Relaxed structures: I4/mmm In(110) on Fm-3m MgO(100)

4 cells of In(110) on 5 of MgO(100), with [1-1-1] along [01-3]; the film is strained by +0.0% and −0.9% in the plane and +1.3% along its normal. The learned potential PET-MAD placed the film on the substrate, for up to three pairs of terminations. DFT then relaxed up to 6 Å on each side of the interface, with the rest of the substrate held and the rest of the film rigid, and the same atoms of each slab alone.

The interface (In20Mg45O45), relaxed in r2SCAN+rVV10:
110
Lattice="2.9591 5.9181 0 -5.9181 2.9591 0 0 0 43.2" pbc="T T F"
O -1.482 1.479 6.93
Mg -2.962 2.959 6.946
Mg -0.003 2.959 6.946
O -4.441 4.438 6.93
O -1.482 4.438 6.93
O 1.477 4.438 6.93
Mg -2.962 5.918 6.946
Mg -0.003 5.918 6.946
Mg 2.956 5.918 6.946
O -1.482 7.397 6.93
Mg -1.482 1.479 9.034
Mg -4.441 4.439 9.034
Mg -1.482 4.439 9.034
Mg 1.477 4.439 9.034
Mg -1.482 7.397 9.034
O -2.962 2.958 9.053
O -0.003 2.959 9.053
O -2.962 5.918 9.053
O -0.003 5.918 9.053
O 2.956 5.918 9.053
O -1.481 1.479 11.146
Mg -2.961 2.959 11.129
Mg -0.002 2.959 11.129
O -4.44 4.438 11.146
O -1.481 4.438 11.146
O 1.478 4.438 11.146
Mg -2.961 5.918 11.129
Mg -0.002 5.918 11.129
Mg 2.957 5.918 11.129
O -1.481 7.397 11.146
O 0 0 13.229
Mg -1.48 1.48 13.229
O -2.959 2.959 13.229
O 0 2.959 13.229
Mg -4.439 4.439 13.229
Mg -1.48 4.439 13.229
Mg 1.48 4.439 13.229
O -2.959 5.918 13.229
O 0 5.918 13.229
Mg -1.48 7.398 13.229
Mg 0 0 15.321
O -1.48 1.48 15.321
Mg -2.959 2.959 15.321
Mg 0 2.959 15.321
O -4.439 4.439 15.321
O -1.48 4.439 15.321
O 1.48 4.439 15.321
Mg -2.959 5.918 15.321
Mg 0 5.918 15.321
O -1.48 7.398 15.321
O 0 0 17.414
Mg -1.48 1.48 17.414
O -2.959 2.959 17.414
O 0 2.959 17.414
Mg -4.439 4.439 17.414
Mg -1.48 4.439 17.414
Mg 1.48 4.439 17.414
O -2.959 5.918 17.414
O 0 5.918 17.414
Mg -1.48 7.398 17.414
O -1.479 1.48 19.515
Mg -2.959 2.959 19.515
Mg -0.001 2.959 19.515
O -4.44 4.438 19.516
O -1.48 4.44 19.516
O 1.478 4.439 19.514
Mg -2.96 5.919 19.515
Mg 0 5.918 19.515
Mg 2.958 5.918 19.515
O -1.48 7.397 19.516
Mg -1.481 1.479 21.619
O -2.958 2.957 21.613
O 0.001 2.962 21.616
Mg -4.439 4.438 21.62
Mg -1.482 4.44 21.62
Mg 1.478 4.439 21.618
O -2.965 5.923 21.617
O 0.004 5.916 21.619
O 2.952 5.916 21.619
Mg -1.481 7.398 21.62
O -1.48 1.476 23.746
Mg -5.904 2.959 23.717
Mg -2.961 2.966 23.718
Mg -0.008 2.954 23.705
O -4.442 4.442 23.716
O -1.478 4.438 23.719
Mg -2.958 5.908 23.719
Mg -0.016 5.929 23.715
O -1.483 7.398 23.72
O 1.474 4.441 23.783
In 1.057 4.313 26.642
In -0.788 1.514 26.788
In -1.988 5.71 26.939
In -3.757 2.918 26.979
In -1.301 3.606 29.239
In -4.331 5.146 29.212
In 0.163 6.548 29.211
In -2.867 8.066 29.208
In 0.049 1.491 31.757
In -2.91 2.97 31.757
In 1.529 4.45 31.757
In -1.431 5.929 31.757
In -0.693 3.703 34.097
In -3.652 5.183 34.097
In 0.787 6.662 34.097
In -2.172 8.142 34.097
In 0.047 1.487 36.456
In -2.912 2.966 36.456
In 1.527 4.446 36.456
In -1.433 5.925 36.456

The strained slab of I4/mmm In(110) alone (In20), relaxed in r2SCAN+rVV10:
20
Lattice="2.9591 5.9181 0 -5.9181 2.9591 0 0 0 23.04" pbc="T T F"
In -0.57 1.397 6.683
In -3.526 2.88 6.683
In 0.911 4.356 6.683
In -2.046 5.838 6.684
In -1.309 3.622 9.091
In -4.268 5.102 9.09
In 0.177 6.578 9.091
In -2.782 8.058 9.091
In -0.472 1.44 11.523
In -3.431 2.919 11.523
In 1.008 4.399 11.523
In -1.951 5.878 11.523
In -1.214 3.652 13.863
In -4.173 5.132 13.863
In 0.266 6.611 13.863
In -2.693 8.091 13.863
In -0.474 1.435 16.222
In -3.433 2.915 16.222
In 1.006 4.395 16.222
In -1.953 5.874 16.222
